Relaxed surfaces of Hf3C2Rh2 (P-3m1)

Miller indices refer to the conventional cell with roughly a = 3.3 Å, c = 10.9 Å. A slab's termination, or an adsorbate's site, needn't be the most stable one. Unless it was free, the lattice is the bulk crystal's, which may come from another functional.

A (0001) slab (2 C, 3 Hf and 2 Rh atoms), relaxed in r2SCAN:
7
Lattice="3.2093 0 0 -1.6046 2.7793 0 0 0 24.3445" pbc="T T F"
Rh 1.605 0.926 7.536
Hf 0 1.853 9.481
C 1.605 0.926 10.806
Hf 0 0 12.172
C 0 1.853 13.538
Hf 1.605 0.926 14.864
Rh 0 1.853 16.808
